Relaxed structures from a DFT study of an adlayer of CN on Si-terminated NiSi2(111)

They can include metastable forms and reference structures, such as a clean host or a free molecule. Learned potentials proposed many of the starting structures, and made any amorphous part.

A slab (CNNi36Si72), relaxed in rev-vdW-DF2 with the first 54 atoms held:
110
Lattice="11.5344 0 0 -5.7672 9.9891 0 0 0 27.5" pbc="T T F"
Si 0 2.22 6
Si 3.845 2.22 6
Si 7.69 2.22 6
Si -1.922 5.55 6
Si 1.922 5.55 6
Si 5.767 5.55 6
Si -3.845 8.879 6
Si 0 8.879 6
Si 3.845 8.879 6
Ni 1.922 1.11 6.785
Ni 5.767 1.11 6.785
Ni 9.612 1.11 6.785
Ni 0 4.44 6.785
Ni 3.845 4.44 6.785
Ni 7.69 4.44 6.785
Ni -1.922 7.769 6.785
Ni 1.922 7.769 6.785
Ni 5.767 7.769 6.785
Si 0 0 7.57
Si 3.845 0 7.57
Si 7.69 0 7.57
Si -1.922 3.33 7.57
Si 1.922 3.33 7.57
Si 5.767 3.33 7.57
Si -3.845 6.659 7.57
Si 0 6.659 7.57
Si 3.845 6.659 7.57
Si 1.922 1.11 9.139
Si 5.767 1.11 9.139
Si 9.612 1.11 9.139
Si 0 4.44 9.139
Si 3.845 4.44 9.139
Si 7.69 4.44 9.139
Si -1.922 7.769 9.139
Si 1.922 7.769 9.139
Si 5.767 7.769 9.139
Ni 0 0 9.924
Ni 3.845 0 9.924
Ni 7.69 0 9.924
Ni -1.922 3.33 9.924
Ni 1.922 3.33 9.924
Ni 5.767 3.33 9.924
Ni -3.845 6.659 9.924
Ni 0 6.659 9.924
Ni 3.845 6.659 9.924
Si 0 2.22 10.709
Si 3.845 2.22 10.709
Si 7.69 2.22 10.709
Si -1.922 5.55 10.709
Si 1.922 5.55 10.709
Si 5.767 5.55 10.709
Si -3.845 8.879 10.709
Si 0 8.879 10.709
Si 3.845 8.879 10.709
Si -1.888 3.309 12.274
Si 1.957 3.31 12.278
Si 5.801 3.309 12.273
Si -3.811 6.64 12.264
Si 0.035 6.64 12.274
Si 3.878 6.639 12.274
Si -5.733 9.97 12.274
Si -1.887 9.97 12.273
Si 1.957 9.969 12.276
Ni 0.036 2.198 13.066
Ni 3.883 2.198 13.065
Ni 7.727 2.202 13.062
Ni -1.891 5.531 13.056
Ni 1.96 5.529 13.066
Ni 5.809 5.531 13.057
Ni -3.808 8.852 13.057
Ni 0.034 8.856 13.062
Ni 3.885 8.856 13.062
Si 1.963 1.084 13.837
Si 0.035 4.419 13.834
Si 3.888 4.418 13.837
Si 5.811 1.085 13.853
Si 9.648 1.084 13.855
Si 7.729 4.418 13.854
Si -1.884 7.746 13.854
Si 5.808 7.746 13.855
Si 1.963 7.75 13.855
Si 7.75 2.192 15.446
Si -1.866 5.517 15.433
Si 5.824 5.515 15.435
Si -3.787 8.847 15.435
Si 0.054 8.841 15.446
Si 3.909 8.842 15.447
Si 0.046 2.179 15.463
Si 3.919 2.177 15.461
Si 1.981 5.529 15.463
Ni 1.983 1.07 16.123
Ni 0.05 4.411 16.12
Ni 3.91 4.407 16.123
Ni 5.837 1.069 16.162
Ni 9.664 1.071 16.165
Ni 7.747 4.409 16.164
Ni -1.867 7.735 16.164
Ni 1.982 7.743 16.165
Ni 5.829 7.734 16.164
Si -1.855 3.304 16.897
Si 1.981 3.296 16.878
Si 5.816 3.301 16.896
Si -3.787 6.626 16.865
Si 0.056 6.614 16.897
Si 3.904 6.612 16.898
Si -5.697 9.962 16.898
Si -1.874 9.961 16.897
Si 1.982 9.955 16.875
C 1.96 3.311 18.727
N 1.94 3.327 19.895

A slab (C4N4Ni36Si72), relaxed in rev-vdW-DF2 with the first 54 atoms held:
116
Lattice="11.5344 0 0 -5.7672 9.9891 0 0 0 27.5" pbc="T T F"
Si 0 2.22 6
Si 3.845 2.22 6
Si 7.69 2.22 6
Si -1.922 5.55 6
Si 1.922 5.55 6
Si 5.767 5.55 6
Si -3.845 8.879 6
Si 0 8.879 6
Si 3.845 8.879 6
Ni 1.922 1.11 6.785
Ni 5.767 1.11 6.785
Ni 9.612 1.11 6.785
Ni 0 4.44 6.785
Ni 3.845 4.44 6.785
Ni 7.69 4.44 6.785
Ni -1.922 7.769 6.785
Ni 1.922 7.769 6.785
Ni 5.767 7.769 6.785
Si 0 0 7.57
Si 3.845 0 7.57
Si 7.69 0 7.57
Si -1.922 3.33 7.57
Si 1.922 3.33 7.57
Si 5.767 3.33 7.57
Si -3.845 6.659 7.57
Si 0 6.659 7.57
Si 3.845 6.659 7.57
Si 1.922 1.11 9.139
Si 5.767 1.11 9.139
Si 9.612 1.11 9.139
Si 0 4.44 9.139
Si 3.845 4.44 9.139
Si 7.69 4.44 9.139
Si -1.922 7.769 9.139
Si 1.922 7.769 9.139
Si 5.767 7.769 9.139
Ni 0 0 9.924
Ni 3.845 0 9.924
Ni 7.69 0 9.924
Ni -1.922 3.33 9.924
Ni 1.922 3.33 9.924
Ni 5.767 3.33 9.924
Ni -3.845 6.659 9.924
Ni 0 6.659 9.924
Ni 3.845 6.659 9.924
Si 0 2.22 10.709
Si 3.845 2.22 10.709
Si 7.69 2.22 10.709
Si -1.922 5.55 10.709
Si 1.922 5.55 10.709
Si 5.767 5.55 10.709
Si -3.845 8.879 10.709
Si 0 8.879 10.709
Si 3.845 8.879 10.709
Si -1.891 3.312 12.283
Si 1.953 3.309 12.283
Si 5.797 3.312 12.284
Si -3.812 6.642 12.283
Si 0.033 6.641 12.284
Si 3.877 6.641 12.293
Si -5.734 9.97 12.284
Si -1.89 9.97 12.272
Si 1.954 9.973 12.282
Ni 0.035 2.197 13.047
Ni 3.878 2.192 13.043
Ni 7.719 2.2 13.048
Ni -1.887 5.534 13.048
Ni -3.805 8.863 13.042
Ni 0.029 8.863 13.041
Ni 1.956 5.527 13.051
Ni 5.803 5.531 13.054
Ni 3.878 8.863 13.054
Si 3.878 4.412 13.831
Si 1.953 7.753 13.829
Si 5.809 7.752 13.832
Si 1.958 1.09 13.856
Si 5.802 1.087 13.856
Si 9.643 1.096 13.853
Si 0.032 4.413 13.851
Si 7.732 4.42 13.852
Si -1.889 7.75 13.856
Si 0.057 2.185 15.465
Si 3.907 2.181 15.454
Si 7.741 2.188 15.466
Si -1.865 5.52 15.466
Si 1.97 5.512 15.491
Si 5.83 5.513 15.491
Si 0.045 8.845 15.455
Si -3.786 8.858 15.455
Si 3.903 8.855 15.49
Ni 1.984 1.077 16.137
Ni 5.818 1.075 16.138
Ni 9.674 1.088 16.132
Ni 0.042 4.407 16.132
Ni 3.909 4.399 16.091
Ni 7.751 4.397 16.132
Ni -1.868 7.742 16.137
Ni 1.966 7.734 16.088
Ni 5.827 7.75 16.092
Si -1.87 3.299 16.928
Si 1.982 3.303 16.925
Si 5.808 3.299 16.936
Si -3.796 6.63 16.925
Si 0.059 6.64 16.937
Si 3.9 6.628 16.899
Si -5.709 9.949 16.936
Si -1.87 9.958 16.931
Si 1.979 9.95 16.924
C 3.892 6.636 18.732
C 1.944 3.309 18.763
C -3.785 6.603 18.763
C 1.983 9.982 18.762
N 7.733 0.045 19.928
N 1.903 3.282 19.929
N -3.744 6.59 19.93
N 3.887 6.643 19.9

A slab (C4N4Ni36Si72), relaxed in rev-vdW-DF2 with the first 54 atoms held:
116
Lattice="11.5344 0 0 -5.7672 9.9891 0 0 0 27.5" pbc="T T F"
Si 0 2.22 6
Si 3.845 2.22 6
Si 7.69 2.22 6
Si -1.922 5.55 6
Si 1.922 5.55 6
Si 5.767 5.55 6
Si -3.845 8.879 6
Si 0 8.879 6
Si 3.845 8.879 6
Ni 1.922 1.11 6.785
Ni 5.767 1.11 6.785
Ni 9.612 1.11 6.785
Ni 0 4.44 6.785
Ni 3.845 4.44 6.785
Ni 7.69 4.44 6.785
Ni -1.922 7.769 6.785
Ni 1.922 7.769 6.785
Ni 5.767 7.769 6.785
Si 0 0 7.57
Si 3.845 0 7.57
Si 7.69 0 7.57
Si -1.922 3.33 7.57
Si 1.922 3.33 7.57
Si 5.767 3.33 7.57
Si -3.845 6.659 7.57
Si 0 6.659 7.57
Si 3.845 6.659 7.57
Si 1.922 1.11 9.139
Si 5.767 1.11 9.139
Si 9.612 1.11 9.139
Si 0 4.44 9.139
Si 3.845 4.44 9.139
Si 7.69 4.44 9.139
Si -1.922 7.769 9.139
Si 1.922 7.769 9.139
Si 5.767 7.769 9.139
Ni 0 0 9.924
Ni 3.845 0 9.924
Ni 7.69 0 9.924
Ni -1.922 3.33 9.924
Ni 1.922 3.33 9.924
Ni 5.767 3.33 9.924
Ni -3.845 6.659 9.924
Ni 0 6.659 9.924
Ni 3.845 6.659 9.924
Si 0 2.22 10.709
Si 3.845 2.22 10.709
Si 7.69 2.22 10.709
Si -1.922 5.55 10.709
Si 1.922 5.55 10.709
Si 5.767 5.55 10.709
Si -3.845 8.879 10.709
Si 0 8.879 10.709
Si 3.845 8.879 10.709
Si -1.889 3.311 12.292
Si 1.957 3.313 12.283
Si 5.799 3.313 12.272
Si -3.813 6.642 12.272
Si 0.033 6.643 12.282
Si 3.878 6.639 12.273
Si -5.738 9.97 12.294
Si -1.891 9.971 12.281
Si 1.951 9.968 12.291
Ni 3.883 2.211 13.044
Ni 7.715 2.209 13.05
Ni -1.895 5.532 13.047
Ni 1.968 5.528 13.043
Ni 5.8 5.528 13.041
Ni -3.815 8.854 13.049
Ni 0.042 2.205 13.068
Ni 3.881 8.843 13.054
Ni 0.029 8.857 13.055
Si 1.972 1.085 13.822
Si 5.799 1.084 13.844
Si 9.639 1.083 13.785
Si 0.038 4.434 13.82
Si 7.722 4.427 13.846
Si 1.95 7.745 13.848
Si 5.808 7.74 13.849
Si 3.885 4.421 13.852
Si -1.889 7.749 13.863
Si 5.817 5.515 15.426
Si 0.062 2.19 15.527
Si 3.907 2.191 15.452
Si 7.731 2.193 15.485
Si -1.872 5.529 15.459
Si 1.985 5.523 15.453
Si -3.782 8.837 15.457
Si 0.046 8.842 15.47
Si 3.899 8.832 15.486
Ni 9.663 1.074 16.024
Ni 1.993 1.067 16.085
Ni 5.812 1.077 16.128
Ni 0.056 4.426 16.082
Ni 3.909 4.412 16.138
Ni 7.734 4.418 16.131
Ni 1.973 7.73 16.131
Ni 5.826 7.721 16.134
Ni -1.868 7.737 16.174
Si -1.865 3.285 16.888
Si 1.974 3.295 16.904
Si 5.817 3.297 16.92
Si -3.8 6.622 16.905
Si 0.06 6.615 16.919
Si 3.895 6.624 16.919
Si -5.722 9.964 16.889
Si -1.877 9.973 16.92
Si 1.988 9.963 16.907
C -1.875 3.282 18.722
C 1.966 3.296 18.741
C -5.74 9.976 18.723
C 1.974 9.973 18.742
N -1.914 3.325 19.888
N 2.012 3.325 19.907
N -5.73 9.934 19.89
N 1.926 9.958 19.909

A slab (C4N4Ni36Si72), relaxed in rev-vdW-DF2 with the first 54 atoms held:
116
Lattice="11.5344 0 0 -5.7672 9.9891 0 0 0 27.5" pbc="T T F"
Si 0 2.22 6
Si 3.845 2.22 6
Si 7.69 2.22 6
Si -1.922 5.55 6
Si 1.922 5.55 6
Si 5.767 5.55 6
Si -3.845 8.879 6
Si 0 8.879 6
Si 3.845 8.879 6
Ni 1.922 1.11 6.785
Ni 5.767 1.11 6.785
Ni 9.612 1.11 6.785
Ni 0 4.44 6.785
Ni 3.845 4.44 6.785
Ni 7.69 4.44 6.785
Ni -1.922 7.769 6.785
Ni 1.922 7.769 6.785
Ni 5.767 7.769 6.785
Si 0 0 7.57
Si 3.845 0 7.57
Si 7.69 0 7.57
Si -1.922 3.33 7.57
Si 1.922 3.33 7.57
Si 5.767 3.33 7.57
Si -3.845 6.659 7.57
Si 0 6.659 7.57
Si 3.845 6.659 7.57
Si 1.922 1.11 9.139
Si 5.767 1.11 9.139
Si 9.612 1.11 9.139
Si 0 4.44 9.139
Si 3.845 4.44 9.139
Si 7.69 4.44 9.139
Si -1.922 7.769 9.139
Si 1.922 7.769 9.139
Si 5.767 7.769 9.139
Ni 0 0 9.924
Ni 3.845 0 9.924
Ni 7.69 0 9.924
Ni -1.922 3.33 9.924
Ni 1.922 3.33 9.924
Ni 5.767 3.33 9.924
Ni -3.845 6.659 9.924
Ni 0 6.659 9.924
Ni 3.845 6.659 9.924
Si 0 2.22 10.709
Si 3.845 2.22 10.709
Si 7.69 2.22 10.709
Si -1.922 5.55 10.709
Si 1.922 5.55 10.709
Si 5.767 5.55 10.709
Si -3.845 8.879 10.709
Si 0 8.879 10.709
Si 3.845 8.879 10.709
Si -1.891 3.312 12.284
Si 1.952 3.312 12.28
Si 5.8 3.313 12.28
Si -3.813 6.643 12.274
Si 0.029 6.643 12.273
Si 3.876 6.641 12.284
Si -5.738 9.969 12.293
Si -1.892 9.972 12.285
Si 1.952 9.97 12.292
Ni 3.878 2.208 13.046
Ni -1.889 5.532 13.043
Ni 1.951 5.53 13.041
Ni 5.805 5.53 13.042
Ni -3.807 8.854 13.05
Ni 0.026 8.853 13.049
Ni 0.035 2.208 13.051
Ni 7.72 2.209 13.052
Ni 3.875 8.852 13.059
Si 1.955 1.088 13.828
Si 5.802 1.088 13.827
Si 9.646 1.085 13.826
Si 3.879 4.425 13.829
Si 1.949 7.747 13.85
Si 5.807 7.748 13.85
Si 0.034 4.426 13.851
Si 7.725 4.426 13.851
Si -1.889 7.742 13.872
Si -1.869 5.519 15.438
Si 0.053 2.198 15.49
Si 3.897 2.183 15.479
Si 7.744 2.199 15.489
Si 1.977 5.522 15.453
Si 5.82 5.522 15.453
Si -3.781 8.839 15.466
Si 0.042 8.84 15.465
Si 3.899 8.84 15.498
Ni 1.98 1.067 16.088
Ni 5.815 1.069 16.087
Ni 9.665 1.087 16.086
Ni 0.048 4.422 16.133
Ni 3.898 4.417 16.092
Ni 7.75 4.422 16.133
Ni 1.972 7.731 16.13
Ni 5.825 7.731 16.131
Ni -1.869 7.727 16.179
Si -1.87 3.287 16.939
Si 1.981 3.291 16.912
Si 5.815 3.292 16.91
Si -3.803 6.625 16.914
Si 0.061 6.625 16.914
Si 3.894 6.612 16.93
Si -5.717 9.965 16.916
Si -1.871 9.983 16.939
Si 1.975 9.965 16.914
C 1.947 3.301 18.747
C 5.838 3.307 18.745
C 1.963 9.943 18.749
C -5.723 9.94 18.751
N 1.907 3.336 19.913
N 5.869 3.348 19.911
N -5.709 9.893 19.917
N 1.934 9.897 19.915

A slab (C6N6Ni36Si72), relaxed in rev-vdW-DF2 with the first 54 atoms held:
120
Lattice="11.5344 0 0 -5.7672 9.9891 0 0 0 27.5" pbc="T T F"
Si 0 2.22 6
Si 3.845 2.22 6
Si 7.69 2.22 6
Si -1.922 5.55 6
Si 1.922 5.55 6
Si 5.767 5.55 6
Si -3.845 8.879 6
Si 0 8.879 6
Si 3.845 8.879 6
Ni 1.922 1.11 6.785
Ni 5.767 1.11 6.785
Ni 9.612 1.11 6.785
Ni 0 4.44 6.785
Ni 3.845 4.44 6.785
Ni 7.69 4.44 6.785
Ni -1.922 7.769 6.785
Ni 1.922 7.769 6.785
Ni 5.767 7.769 6.785
Si 0 0 7.57
Si 3.845 0 7.57
Si 7.69 0 7.57
Si -1.922 3.33 7.57
Si 1.922 3.33 7.57
Si 5.767 3.33 7.57
Si -3.845 6.659 7.57
Si 0 6.659 7.57
Si 3.845 6.659 7.57
Si 1.922 1.11 9.139
Si 5.767 1.11 9.139
Si 9.612 1.11 9.139
Si 0 4.44 9.139
Si 3.845 4.44 9.139
Si 7.69 4.44 9.139
Si -1.922 7.769 9.139
Si 1.922 7.769 9.139
Si 5.767 7.769 9.139
Ni 0 0 9.924
Ni 3.845 0 9.924
Ni 7.69 0 9.924
Ni -1.922 3.33 9.924
Ni 1.922 3.33 9.924
Ni 5.767 3.33 9.924
Ni -3.845 6.659 9.924
Ni 0 6.659 9.924
Ni 3.845 6.659 9.924
Si 0 2.22 10.709
Si 3.845 2.22 10.709
Si 7.69 2.22 10.709
Si -1.922 5.55 10.709
Si 1.922 5.55 10.709
Si 5.767 5.55 10.709
Si -3.845 8.879 10.709
Si 0 8.879 10.709
Si 3.845 8.879 10.709
Si -1.889 3.314 12.298
Si 1.954 3.31 12.275
Si 5.795 3.306 12.29
Si -3.812 6.644 12.298
Si 0.032 6.64 12.275
Si 3.873 6.636 12.29
Si -5.734 9.973 12.298
Si -1.891 9.969 12.275
Si 1.95 9.965 12.29
Ni 0.043 2.209 13.047
Ni 3.877 2.196 13.03
Ni -1.879 5.539 13.047
Ni 1.955 5.526 13.03
Ni -3.801 8.869 13.047
Ni 0.032 8.856 13.03
Ni 7.712 2.191 13.051
Ni 5.79 5.521 13.051
Ni 3.868 8.85 13.051
Si 5.79 1.079 13.829
Si 9.655 1.093 13.784
Si 0.042 4.425 13.85
Si 3.867 4.409 13.829
Si 7.733 4.423 13.783
Si 1.945 7.739 13.829
Si 5.81 7.753 13.784
Si 1.964 1.095 13.85
Si -1.881 7.754 13.85
Si 3.895 2.186 15.442
Si 1.972 5.516 15.442
Si 0.05 8.845 15.442
Si 0.073 2.198 15.487
Si 7.74 2.184 15.522
Si -1.849 5.528 15.487
Si 5.818 5.514 15.522
Si 3.896 8.843 15.523
Si -3.771 8.858 15.487
Ni 9.677 1.083 16.023
Ni 7.754 4.412 16.023
Ni 5.832 7.742 16.024
Ni 1.992 1.086 16.133
Ni 5.809 1.07 16.09
Ni 0.07 4.416 16.133
Ni 3.887 4.4 16.09
Ni -1.852 7.746 16.133
Ni 1.965 7.729 16.091
Si -1.87 3.296 16.895
Si 1.992 3.31 16.934
Si 5.831 3.301 16.905
Si -3.793 6.625 16.895
Si 0.069 6.639 16.934
Si 3.909 6.63 16.906
Si -5.715 9.955 16.895
Si -1.853 9.969 16.934
Si 1.986 9.96 16.906
C 7.802 0.014 18.732
C -1.887 3.295 18.722
C 5.88 3.34 18.732
C -3.809 6.617 18.722
C 3.962 6.672 18.733
C -5.738 9.954 18.722
N 7.8 0.025 19.9
N -1.861 3.318 19.889
N 5.877 3.348 19.9
N -3.784 6.633 19.89
N 3.963 6.681 19.9
N -5.717 9.976 19.89

A slab (C6N6Ni36Si72), relaxed in rev-vdW-DF2 with the first 54 atoms held:
120
Lattice="11.5344 0 0 -5.7672 9.9891 0 0 0 27.5" pbc="T T F"
Si 0 2.22 6
Si 3.845 2.22 6
Si 7.69 2.22 6
Si -1.922 5.55 6
Si 1.922 5.55 6
Si 5.767 5.55 6
Si -3.845 8.879 6
Si 0 8.879 6
Si 3.845 8.879 6
Ni 1.922 1.11 6.785
Ni 5.767 1.11 6.785
Ni 9.612 1.11 6.785
Ni 0 4.44 6.785
Ni 3.845 4.44 6.785
Ni 7.69 4.44 6.785
Ni -1.922 7.769 6.785
Ni 1.922 7.769 6.785
Ni 5.767 7.769 6.785
Si 0 0 7.57
Si 3.845 0 7.57
Si 7.69 0 7.57
Si -1.922 3.33 7.57
Si 1.922 3.33 7.57
Si 5.767 3.33 7.57
Si -3.845 6.659 7.57
Si 0 6.659 7.57
Si 3.845 6.659 7.57
Si 1.922 1.11 9.139
Si 5.767 1.11 9.139
Si 9.612 1.11 9.139
Si 0 4.44 9.139
Si 3.845 4.44 9.139
Si 7.69 4.44 9.139
Si -1.922 7.769 9.139
Si 1.922 7.769 9.139
Si 5.767 7.769 9.139
Ni 0 0 9.924
Ni 3.845 0 9.924
Ni 7.69 0 9.924
Ni -1.922 3.33 9.924
Ni 1.922 3.33 9.924
Ni 5.767 3.33 9.924
Ni -3.845 6.659 9.924
Ni 0 6.659 9.924
Ni 3.845 6.659 9.924
Si 0 2.22 10.709
Si 3.845 2.22 10.709
Si 7.69 2.22 10.709
Si -1.922 5.55 10.709
Si 1.922 5.55 10.709
Si 5.767 5.55 10.709
Si -3.845 8.879 10.709
Si 0 8.879 10.709
Si 3.845 8.879 10.709
Si -1.892 3.309 12.298
Si 1.953 3.309 12.298
Si 5.797 3.309 12.298
Si -3.81 6.647 12.29
Si 0.035 6.647 12.29
Si 3.879 6.647 12.29
Si -5.734 9.971 12.275
Si -1.89 9.971 12.275
Si 1.955 9.971 12.275
Ni 0.031 2.187 13.048
Ni 3.876 2.187 13.048
Ni 7.721 2.187 13.048
Ni -3.808 8.863 13.03
Ni 0.037 8.863 13.03
Ni 3.881 8.863 13.03
Ni -1.886 5.544 13.051
Ni 1.959 5.544 13.051
Ni 5.804 5.544 13.051
Si 5.801 1.081 13.85
Si 0.036 4.41 13.784
Si 3.881 4.41 13.784
Si 7.725 4.41 13.784
Si -1.885 7.765 13.83
Si 1.96 7.765 13.829
Si 5.805 7.765 13.829
Si 1.956 1.081 13.85
Si 9.646 1.081 13.85
Si -3.79 8.852 15.442
Si 0.055 8.852 15.442
Si 3.899 8.853 15.442
Si 0.056 2.167 15.488
Si 3.901 2.167 15.487
Si 7.746 2.167 15.487
Si -1.866 5.523 15.522
Si 1.979 5.523 15.522
Si 5.824 5.523 15.522
Ni 0.056 4.397 16.024
Ni 3.901 4.397 16.024
Ni 7.746 4.397 16.024
Ni 1.979 1.06 16.133
Ni 5.823 1.06 16.132
Ni 9.668 1.06 16.133
Ni -1.867 7.752 16.091
Ni 1.978 7.752 16.091
Ni 5.823 7.752 16.091
Si -1.867 3.302 16.895
Si 1.978 3.301 16.895
Si 5.823 3.301 16.894
Si -3.788 6.618 16.906
Si 0.057 6.618 16.906
Si 3.902 6.618 16.906
Si -5.715 9.939 16.934
Si -1.87 9.939 16.934
Si 1.975 9.939 16.934
C -1.876 3.323 18.722
C 1.968 3.319 18.722
C 5.815 3.314 18.722
C 0.047 6.557 18.733
C 3.893 6.553 18.733
C 7.734 6.554 18.733
N -1.885 3.295 19.889
N 1.958 3.287 19.889
N 5.807 3.275 19.889
N 3.886 6.55 19.901
N 0.04 6.558 19.901
N 7.724 6.553 19.901

A slab (C6N6Ni36Si72), relaxed in rev-vdW-DF2 with the first 54 atoms held:
120
Lattice="11.5344 0 0 -5.7672 9.9891 0 0 0 27.5" pbc="T T F"
Si 0 2.22 6
Si 3.845 2.22 6
Si 7.69 2.22 6
Si -1.922 5.55 6
Si 1.922 5.55 6
Si 5.767 5.55 6
Si -3.845 8.879 6
Si 0 8.879 6
Si 3.845 8.879 6
Ni 1.922 1.11 6.785
Ni 5.767 1.11 6.785
Ni 9.612 1.11 6.785
Ni 0 4.44 6.785
Ni 3.845 4.44 6.785
Ni 7.69 4.44 6.785
Ni -1.922 7.769 6.785
Ni 1.922 7.769 6.785
Ni 5.767 7.769 6.785
Si 0 0 7.57
Si 3.845 0 7.57
Si 7.69 0 7.57
Si -1.922 3.33 7.57
Si 1.922 3.33 7.57
Si 5.767 3.33 7.57
Si -3.845 6.659 7.57
Si 0 6.659 7.57
Si 3.845 6.659 7.57
Si 1.922 1.11 9.139
Si 5.767 1.11 9.139
Si 9.612 1.11 9.139
Si 0 4.44 9.139
Si 3.845 4.44 9.139
Si 7.69 4.44 9.139
Si -1.922 7.769 9.139
Si 1.922 7.769 9.139
Si 5.767 7.769 9.139
Ni 0 0 9.924
Ni 3.845 0 9.924
Ni 7.69 0 9.924
Ni -1.922 3.33 9.924
Ni 1.922 3.33 9.924
Ni 5.767 3.33 9.924
Ni -3.845 6.659 9.924
Ni 0 6.659 9.924
Ni 3.845 6.659 9.924
Si 0 2.22 10.709
Si 3.845 2.22 10.709
Si 7.69 2.22 10.709
Si -1.922 5.55 10.709
Si 1.922 5.55 10.709
Si 5.767 5.55 10.709
Si -3.845 8.879 10.709
Si 0 8.879 10.709
Si 3.845 8.879 10.709
Si -1.888 3.314 12.277
Si 1.954 3.309 12.28
Si 5.8 3.316 12.288
Si -3.814 6.642 12.287
Si 0.028 6.635 12.29
Si 3.875 6.64 12.3
Si -5.735 9.975 12.29
Si -1.893 9.972 12.29
Si 1.954 9.974 12.3
Ni 0.038 2.207 13.031
Ni 3.874 2.201 13.032
Ni 7.729 2.209 13.038
Ni -1.891 5.523 13.04
Ni 1.948 5.516 13.043
Ni 5.802 5.53 13.047
Ni -3.811 8.868 13.038
Ni 0.026 8.859 13.051
Ni 3.88 8.867 13.056
Si 1.953 1.091 13.833
Si 5.801 1.102 13.792
Si 9.656 1.103 13.827
Si 3.884 4.42 13.83
Si -1.896 7.739 13.825
Si 1.956 7.737 13.784
Si 5.807 7.75 13.824
Si 0.026 4.417 13.858
Si 7.726 4.421 13.854
Si 0.061 2.199 15.449
Si 3.893 2.192 15.475
Si 7.749 2.199 15.479
Si -1.871 5.508 15.457
Si 1.974 5.502 15.486
Si 5.831 5.511 15.49
Si -3.789 8.849 15.48
Si 0.05 8.844 15.525
Si 3.912 8.853 15.528
Ni 5.823 1.083 16.032
Ni 1.983 7.732 16.024
Ni 1.975 1.087 16.092
Ni 9.676 1.097 16.085
Ni 0.052 4.4 16.138
Ni 3.896 4.402 16.089
Ni 7.755 4.408 16.136
Ni -1.877 7.725 16.085
Ni 5.836 7.73 16.082
Si -1.864 3.29 16.938
Si 1.986 3.289 16.95
Si 5.815 3.287 16.921
Si -3.788 6.636 16.941
Si 0.064 6.633 16.907
Si 3.897 6.625 16.902
Si -5.706 9.96 16.923
Si -1.862 9.964 16.907
Si 1.975 9.958 16.888
C 0.088 6.664 18.736
C 3.882 6.66 18.729
C 1.96 9.927 18.713
C -1.844 9.95 18.735
C 5.827 3.275 18.751
C -5.722 9.932 18.753
N 5.841 3.286 19.919
N 0.077 6.634 19.903
N 3.879 6.656 19.897
N -5.72 9.946 19.92
N -1.861 9.949 19.902
N 1.954 9.934 19.881

A slab (C9N9Ni36Si72), relaxed in rev-vdW-DF2 with the first 54 atoms held:
126
Lattice="11.5344 0 0 -5.7672 9.9891 0 0 0 27.5" pbc="T T F"
Si 0 2.22 6
Si 3.845 2.22 6
Si 7.69 2.22 6
Si -1.922 5.55 6
Si 1.922 5.55 6
Si 5.767 5.55 6
Si -3.845 8.879 6
Si 0 8.879 6
Si 3.845 8.879 6
Ni 1.922 1.11 6.785
Ni 5.767 1.11 6.785
Ni 9.612 1.11 6.785
Ni 0 4.44 6.785
Ni 3.845 4.44 6.785
Ni 7.69 4.44 6.785
Ni -1.922 7.769 6.785
Ni 1.922 7.769 6.785
Ni 5.767 7.769 6.785
Si 0 0 7.57
Si 3.845 0 7.57
Si 7.69 0 7.57
Si -1.922 3.33 7.57
Si 1.922 3.33 7.57
Si 5.767 3.33 7.57
Si -3.845 6.659 7.57
Si 0 6.659 7.57
Si 3.845 6.659 7.57
Si 1.922 1.11 9.139
Si 5.767 1.11 9.139
Si 9.612 1.11 9.139
Si 0 4.44 9.139
Si 3.845 4.44 9.139
Si 7.69 4.44 9.139
Si -1.922 7.769 9.139
Si 1.922 7.769 9.139
Si 5.767 7.769 9.139
Ni 0 0 9.924
Ni 3.845 0 9.924
Ni 7.69 0 9.924
Ni -1.922 3.33 9.924
Ni 1.922 3.33 9.924
Ni 5.767 3.33 9.924
Ni -3.845 6.659 9.924
Ni 0 6.659 9.924
Ni 3.845 6.659 9.924
Si 0 2.22 10.709
Si 3.845 2.22 10.709
Si 7.69 2.22 10.709
Si -1.922 5.55 10.709
Si 1.922 5.55 10.709
Si 5.767 5.55 10.709
Si -3.845 8.879 10.709
Si 0 8.879 10.709
Si 3.845 8.879 10.709
Si -1.895 3.314 12.296
Si 1.949 3.314 12.296
Si 5.794 3.314 12.296
Si -3.818 6.644 12.296
Si 0.027 6.644 12.296
Si 3.872 6.644 12.296
Si -5.74 9.974 12.296
Si -1.895 9.974 12.296
Si 1.949 9.974 12.296
Ni 0.029 2.203 13.033
Ni 3.874 2.203 13.033
Ni 7.718 2.203 13.033
Ni -1.894 5.533 13.033
Ni 1.951 5.533 13.033
Ni 5.796 5.533 13.033
Ni -3.816 8.863 13.033
Ni 0.029 8.863 13.033
Ni 3.874 8.863 13.033
Si 1.952 1.093 13.794
Si 5.797 1.093 13.794
Si 9.642 1.093 13.794
Si 0.03 4.423 13.794
Si 3.875 4.423 13.794
Si 7.72 4.423 13.794
Si -1.893 7.752 13.794
Si 1.952 7.752 13.794
Si 5.797 7.752 13.794
Si 0.049 2.192 15.508
Si 3.893 2.192 15.508
Si 7.738 2.192 15.508
Si -1.874 5.522 15.508
Si 1.971 5.522 15.508
Si 5.816 5.522 15.508
Si -3.796 8.852 15.508
Si 0.049 8.852 15.508
Si 3.893 8.852 15.508
Ni 1.971 1.082 16.035
Ni 5.816 1.082 16.034
Ni 9.661 1.082 16.035
Ni 0.049 4.412 16.035
Ni 3.893 4.412 16.035
Ni 7.738 4.412 16.034
Ni -1.874 7.742 16.035
Ni 1.971 7.742 16.035
Ni 5.816 7.742 16.034
Si -1.873 3.302 16.907
Si 1.972 3.302 16.908
Si 5.816 3.302 16.908
Si -3.796 6.631 16.907
Si 0.049 6.631 16.908
Si 3.894 6.632 16.907
Si -5.718 9.961 16.907
Si -1.873 9.961 16.908
Si 1.972 9.961 16.907
C -1.894 3.315 18.728
C 1.95 3.315 18.728
C 5.795 3.315 18.728
C -3.817 6.645 18.728
C 0.028 6.644 18.728
C 3.873 6.646 18.728
C -5.74 9.974 18.728
C -1.894 9.975 18.728
C 1.95 9.974 18.728
N -1.912 3.327 19.896
N 1.933 3.326 19.896
N 5.778 3.326 19.896
N -3.835 6.656 19.896
N 0.01 6.656 19.896
N 3.855 6.658 19.896
N -5.758 9.985 19.896
N -1.912 9.986 19.896
N 1.932 9.986 19.896
